Relaxed structures: In0.25Ga0.75As/Al0.625Ga0.375As0.8125Sb0.1875 on In0.25Ga0.75As(001)

Each layer is strained to the substrate's lattice, and an alloy is one quasirandom cell.

Bulk Al0.625Ga0.375As0.8125Sb0.1875, strained in its (001) plane (10 Al, 13 As, 6 Ga and 3 Sb atoms), relaxed in r2SCAN+rVV10:
32
Lattice="8.1459 0 0 0 8.1459 0 0 0 11.4851" pbc="T T T"
Al 3.981 0.008 0.614
Al 0.109 0.103 0.717
Ga 4.067 4.046 0.697
Al 0.002 3.979 0.797
As 2.081 0.037 2.163
Sb 6.082 0.027 2.158
As 2.069 4.039 2.156
As 6.075 4.027 2.155
Ga 2.119 6.103 3.517
Al 2.061 2.045 3.619
Ga 6.015 6.011 3.586
Al 6.095 2.129 3.707
As 4.056 2.053 5.049
Sb 0.009 6.099 5.046
As 4.053 6.091 5.044
As 0.022 2.054 5.054
Ga 4.072 0.02 6.435
Al 8.145 0.103 6.547
Ga 4.054 4.053 6.457
Ga 0.014 3.994 6.553
As 2.071 0.031 7.898
As 6.073 0.032 7.898
As 2.069 4.041 7.898
As 6.075 4.043 7.896
Al 2.132 6.093 9.227
Al 6.009 6.108 9.248
Al 6.087 2.039 9.347
Al 2.059 2.053 9.328
As 4.059 2.048 10.738
As 0.015 2.061 10.732
Sb 0.011 6.093 10.74
As 4.056 6.085 10.741

A superlattice of the two layers (15 Al, 43 As, 26 Ga, 7 In and 5 Sb atoms), relaxed in r2SCAN:
96
Lattice="8.1459 0 0 0 8.1459 0 0 0 34.5097" pbc="T T T"
In 8.096 0.112 0.724
Ga 4.081 4.077 0.706
Ga 4.119 8.144 0.669
Ga 8.133 3.996 0.765
As 2.145 0.012 2.08
As 2.047 4.053 2.061
As 6.093 4.048 2.183
As 6.001 0.024 2.26
In 2.04 6.103 3.635
Ga 6.095 6.093 3.594
In 2.076 2.037 3.673
Ga 6.065 2.052 3.669
As 8.051 2.029 5.126
As 4.184 6.099 5.109
As 8.028 6.11 5.092
As 4.166 2.041 5.198
Ga 4.122 4.1 6.513
Ga 8.091 4.086 6.497
Ga 4.126 8.112 6.523
Ga 8.09 8.126 6.505
As 2.043 4.159 7.812
As 2.033 8.05 7.836
As 6.097 4.073 7.945
As 6.112 8.139 7.969
In 2.058 2.044 9.335
Ga 6.095 2.046 9.332
Ga 2.054 6.089 9.316
Ga 6.102 6.094 9.33
As 8.136 6.025 10.677
As 4.189 2.024 10.848
As 8.037 2.116 10.77
As 4.096 6.109 10.755
Ga 4.137 4.089 12.185
Ga 8.076 4.097 12.175
Ga 4.136 8.118 12.214
In 8.093 8.116 12.221
As 2.029 4.074 13.426
As 2.14 8.133 13.585
As 6.109 4.098 13.694
As 6.018 8.119 13.798
In 2.039 2.092 15.076
Ga 6.095 2.059 15.128
In 2.056 6.042 15.098
Ga 6.084 6.082 15.183
As 4.141 2.074 16.598
As 8.069 2.058 16.604
As 8.08 6.08 16.615
As 4.135 6.059 16.66
Al 4.008 0.018 17.926
Al 0.067 8.14 17.942
Al 8.119 4.072 18.036
Ga 4.104 4.038 18.06
As 2.049 0.023 19.391
As 2.041 4.051 19.409
Sb 6.1 0.017 19.463
As 6.109 4.045 19.477
Ga 2.115 6.107 20.776
Al 2.029 2.04 20.852
Ga 6.01 6.016 20.897
Al 6.122 2.129 20.988
As 0.032 2.054 22.332
As 4.044 2.052 22.276
Sb 0.018 6.105 22.322
As 4.036 6.094 22.317
Ga 4.063 0.032 23.686
Ga 4.046 4.043 23.706
Al 0.003 0.105 23.812
Ga 0.023 3.998 23.817
As 6.071 0.037 25.142
As 6.073 4.042 25.142
As 2.07 0.036 25.15
As 2.072 4.039 25.158
Al 2.131 6.1 26.469
Al 6.011 6.113 26.486
Al 2.055 2.05 26.574
Al 6.09 2.039 26.589
As 4.058 2.041 27.964
As 0.017 2.06 27.975
Sb 0.013 6.101 27.983
As 4.056 6.1 27.965
Al 3.982 0.012 29.333
Ga 4.062 4.052 29.375
Al 0.119 0.108 29.45
Al 0.012 3.981 29.514
As 6.054 4.027 30.819
As 2.094 0.044 30.897
Sb 6.081 0.036 30.873
As 2.095 4.043 30.854
Ga 2.145 6.094 32.232
Al 2.097 2.068 32.336
Ga 5.996 5.993 32.253
Al 6.067 2.158 32.39
As 0.01 2.17 33.665
Sb 8.137 6.019 33.683
As 4.081 2.06 33.81
As 4.082 6.088 33.765
